Relaxed crystal structures

LuFe10Si2 (Immm), relaxed in r2SCAN:
{"group": "Immm", "cell": {"a": 4.775, "b": 8.297, "c": 8.349}, "sites": [["Lu", "2a", 0, 0, 0], ["Fe", "4g", 0, 0.354, 0], ["Fe", "4h", 0, 0.2899, 0.5], ["Fe", "4i", 0, 0, 0.3587], ["Fe", "8k", 0.25, 0.25, 0.25], ["Si", "4j", 0.5, 0, 0.2308]]}

LuFe10Si2 (C2/m), relaxed in r2SCAN:
{"group": "C2/m", "cell": {"a": 9.611, "b": 8.319, "c": 4.756, "beta": 119.77}, "sites": [["Lu", "2a", 0, 0, 0], ["Fe", "4i", 0.3588, 0, 0.359], ["Fe", "4g", 0, 0.36, 0], ["Fe", "4i", 0.7836, 0, 0.2835], ["Fe", "4h", 0, 0.2227, 0.5], ["Fe", "4f", 0.25, 0.25, 0.5], ["Si", "4e", 0.25, 0.25, 0]]}

Fe3GeTe2 (P63/mmc), relaxed in r2SCAN:
{"group": "P6_3/mmc", "cell": {"a": 4.054, "c": 17.089}, "sites": [["Fe", "2c", "1/3", "2/3", 0.25], ["Fe", "4e", 0, 0, 0.179], ["Ge", "2d", "1/3", "2/3", 0.75], ["Te", "4f", "1/3", "2/3", 0.097]]}
